Relaxed surfaces of ScHf6N8 (Fm-3m)

Miller indices refer to the conventional cell with roughly a = 9.0 Å. A slab's termination, or an adsorbate's site, needn't be the most stable one. Unless it was free, the lattice is the bulk crystal's, which may come from another functional.

A (100) slab (12 Hf, 16 N and 2 Sc atoms), relaxed in r2SCAN with the first 15 atoms held:
30
Lattice="6.3424 0 0 0 6.3424 0 0 0 21.7945" pbc="T T F"
N 0 0 6.142
N 3.171 0 6.29
N 0 3.171 6.29
N 3.171 3.171 6.291
Hf 1.56 1.56 6.467
Hf 4.783 1.56 6.467
Hf 1.56 4.783 6.467
Hf 4.783 4.783 6.467
Hf 3.171 0 8.56
N 1.633 1.633 8.56
N 4.709 1.633 8.56
Hf 0 3.171 8.56
Sc 3.171 3.171 8.56
N 1.633 4.709 8.56
N 4.709 4.709 8.56
N 3.171 3.171 10.684
Hf 1.583 1.583 10.822
Hf 4.759 1.583 10.822
Hf 1.583 4.759 10.822
Hf 4.759 4.759 10.822
N 0 0 10.868
N 3.171 0 10.891
N 0 3.171 10.891
Hf 3.171 0 13.004
N 1.512 1.512 12.973
N 4.831 1.512 12.973
Hf 0 3.171 13.004
N 1.512 4.831 12.973
N 4.831 4.831 12.973
Sc 0 0 13.072

A (100) slab (12 Hf, 16 N and 2 Sc atoms), relaxed in r2SCAN with the first 15 atoms held:
30
Lattice="6.3424 0 0 0 6.3424 0 0 0 21.7945" pbc="T T F"
Sc 0 0 6.242
Hf 3.171 0 6.334
N 1.512 1.512 6.345
N 4.83 1.512 6.345
Hf 0 3.171 6.334
N 1.512 4.83 6.345
N 4.83 4.83 6.345
N 0 0 8.425
N 3.171 0 8.492
Hf 1.586 1.586 8.492
Hf 4.757 1.586 8.492
N 0 3.171 8.492
Hf 1.586 4.757 8.492
Hf 4.757 4.757 8.492
N 3.171 3.171 8.56
Hf 3.171 0 10.737
Hf 0 3.171 10.737
Sc 3.171 3.171 10.716
N 1.626 1.626 10.803
N 4.717 1.626 10.803
N 1.626 4.717 10.803
N 4.717 4.717 10.803
Hf 1.561 1.561 12.868
Hf 4.781 1.561 12.868
Hf 1.561 4.781 12.868
Hf 4.781 4.781 12.868
N 3.171 0 13.022
N 0 3.171 13.022
N 3.171 3.171 13.039
N 0 0 13.205

A (100) slab with CO added as an adsorbate (1 C, 12 Hf, 16 N, 1 O and 2 Sc atoms), relaxed in r2SCAN with the first 15 atoms held:
32
Lattice="6.3424 0 0 0 6.3424 0 0 0 21.7945" pbc="T T F"
N 0 0 6.142
N 3.171 0 6.29
N 0 3.171 6.29
N 3.171 3.171 6.291
Hf 1.56 1.56 6.467
Hf 4.783 1.56 6.467
Hf 1.56 4.783 6.467
Hf 4.783 4.783 6.467
Hf 3.171 0 8.56
N 1.633 1.633 8.56
N 4.709 1.633 8.56
Hf 0 3.171 8.56
Sc 3.171 3.171 8.56
N 1.633 4.709 8.56
N 4.709 4.709 8.56
N 3.172 3.166 10.703
Hf 1.585 1.569 10.751
Hf 1.582 4.748 10.847
Hf 4.761 4.76 10.771
N 0.006 0 10.915
Hf 4.755 1.584 10.851
N 6.333 3.17 10.912
N 3.173 6.329 10.907
N 1.621 1.585 12.852
N 4.877 1.528 12.975
N 4.835 4.827 13.042
N 1.513 4.86 12.988
Hf 3.153 6.238 13.126
Sc 6.298 6.313 13.105
Hf 6.213 3.197 13.157
C 1.761 1.485 14.177
O 0.939 2.217 14.876
